Relaxed structures from a DFT study of EtOH adsorbed on Si(100)-(2×1), with one Cl on each dimer atom

They can include metastable forms and reference structures, such as a clean host or a free molecule. Learned potentials proposed many of the starting structures, and made any amorphous part.

A slab (C2Cl8H22OSi56), relaxed in r2SCAN+rVV10 with the first 32 atoms held:
89
Lattice="10.8715 0 0 0 10.8715 0 0 0 32" pbc="T T F"
H 0.805 0.805 5.004
H 6.24 0.804 5
H 1.913 1.913 5.004
H 7.35 1.914 5
H 3.523 3.523 5.004
H 8.958 3.522 5
H 4.63 4.63 5.004
H 10.068 4.632 5
H 0.804 6.24 5
H 6.241 6.241 5.004
H 7.348 7.348 5.004
H 1.914 7.35 5
H 3.522 8.958 5
H 8.959 8.959 5.004
H 4.632 10.068 5
H 10.066 10.066 5.004
Si 0 0 5.927
Si 5.436 0 5.927
Si 2.718 2.718 5.927
Si 8.154 2.718 5.927
Si 0 5.436 5.927
Si 5.436 5.436 5.927
Si 2.718 8.154 5.927
Si 8.154 8.154 5.927
Si 4.077 1.359 7.286
Si 9.513 1.359 7.286
Si 1.359 4.077 7.286
Si 6.795 4.077 7.286
Si 4.077 6.795 7.286
Si 9.513 6.795 7.286
Si 1.359 9.513 7.286
Si 6.795 9.513 7.286
Si 8.132 0.022 8.643
Si 5.458 2.696 8.643
Si 10.85 2.74 8.643
Si 8.175 5.414 8.643
Si 2.697 5.458 8.643
Si 0.022 8.132 8.643
Si 5.414 8.175 8.643
Si 2.74 10.85 8.643
Si 1.359 1.358 9.921
Si 4.077 4.077 9.923
Si 6.795 6.795 9.923
Si 9.514 9.514 9.922
Si 6.795 1.359 10.077
Si 9.512 4.077 10.077
Si 1.36 6.795 10.077
Si 4.077 9.512 10.077
Si 0 0 11.245
Si 2.718 2.716 11.242
Si 5.436 5.436 11.246
Si 8.155 8.155 11.243
Si 5.436 0 11.474
Si 8.154 2.718 11.475
Si 0 5.437 11.472
Si 2.718 8.154 11.475
Si 9.578 1.294 12.726
Si 4.011 1.424 12.724
Si 1.423 4.009 12.721
Si 6.729 4.143 12.726
Si 4.144 6.731 12.728
Si 9.448 6.862 12.723
Si 6.862 9.447 12.724
Si 1.293 9.579 12.726
Si 2.216 0.503 13.939
Si 0.504 2.214 13.938
Si 4.934 3.218 13.94
Si 3.221 4.928 13.93
Si 7.654 5.939 13.937
Si 5.943 7.651 13.94
Si 10.368 8.658 13.939
Si 8.656 10.369 13.94
Cl 2.713 0.011 15.874
Cl 0.011 2.71 15.875
Cl 5.415 2.729 15.877
Cl 2.697 5.431 15.864
Cl 8.167 5.441 15.867
Cl 5.449 8.161 15.873
Cl 10.864 8.162 15.874
Cl 8.158 10.87 15.872
H 5.485 5.389 17.256
H 3.858 4.071 18.148
C 5.267 5.405 18.332
H 4.618 6.27 18.522
O 4.617 4.199 18.725
H 7.202 4.674 18.908
H 7.074 6.441 18.856
C 6.548 5.521 19.12
H 6.34 5.534 20.19

A slab (C2Cl8H22OSi56), relaxed in r2SCAN+rVV10 with the first 32 atoms held:
89
Lattice="10.8715 0 0 0 10.8715 0 0 0 32" pbc="T T F"
H 0.805 0.805 5.004
H 6.24 0.804 5
H 1.913 1.913 5.004
H 7.35 1.914 5
H 3.523 3.523 5.004
H 8.958 3.522 5
H 4.63 4.63 5.004
H 10.068 4.632 5
H 0.804 6.24 5
H 6.241 6.241 5.004
H 7.348 7.348 5.004
H 1.914 7.35 5
H 3.522 8.958 5
H 8.959 8.959 5.004
H 4.632 10.068 5
H 10.066 10.066 5.004
Si 0 0 5.927
Si 5.436 0 5.927
Si 2.718 2.718 5.927
Si 8.154 2.718 5.927
Si 0 5.436 5.927
Si 5.436 5.436 5.927
Si 2.718 8.154 5.927
Si 8.154 8.154 5.927
Si 4.077 1.359 7.286
Si 9.513 1.359 7.286
Si 1.359 4.077 7.286
Si 6.795 4.077 7.286
Si 4.077 6.795 7.286
Si 9.513 6.795 7.286
Si 1.359 9.513 7.286
Si 6.795 9.513 7.286
Si 8.132 0.022 8.643
Si 5.458 2.696 8.643
Si 10.851 2.739 8.643
Si 8.176 5.414 8.643
Si 2.696 5.457 8.643
Si 0.022 8.132 8.643
Si 5.414 8.175 8.643
Si 2.74 10.85 8.644
Si 1.359 1.358 9.924
Si 4.077 4.077 9.922
Si 6.793 6.794 9.922
Si 9.513 9.513 9.923
Si 6.795 1.359 10.078
Si 9.513 4.076 10.078
Si 1.359 6.795 10.077
Si 4.077 9.512 10.078
Si 2.719 2.718 11.244
Si 5.436 5.435 11.245
Si 8.153 8.152 11.243
Si 0.001 10.869 11.247
Si 5.436 0 11.475
Si 8.155 2.718 11.476
Si 0.002 5.435 11.473
Si 2.718 8.152 11.476
Si 9.579 1.292 12.728
Si 4.011 1.425 12.725
Si 1.426 4.011 12.724
Si 6.729 4.142 12.727
Si 4.142 6.728 12.727
Si 9.446 6.857 12.722
Si 6.862 9.446 12.725
Si 1.297 9.579 12.729
Si 2.218 0.505 13.943
Si 0.505 2.216 13.938
Si 4.932 3.22 13.94
Si 3.221 4.931 13.942
Si 7.65 5.938 13.94
Si 5.94 7.65 13.938
Si 10.371 8.651 13.934
Si 8.66 10.364 13.94
Cl 2.708 0.013 15.877
Cl 0.009 2.727 15.87
Cl 5.426 2.718 15.872
Cl 2.727 5.421 15.88
Cl 8.142 5.443 15.877
Cl 10.855 8.105 15.867
Cl 5.447 8.152 15.872
Cl 8.15 10.858 15.873
H 0.073 0.005 17.263
H 1.349 9.151 18.104
C 0.13 10.656 18.336
O 1.333 9.951 18.637
H 10.125 10.046 18.593
H 10.094 1.637 18.928
H 0.992 1.682 18.861
C 0.131 1.067 19.13
H 0.179 0.857 20.199
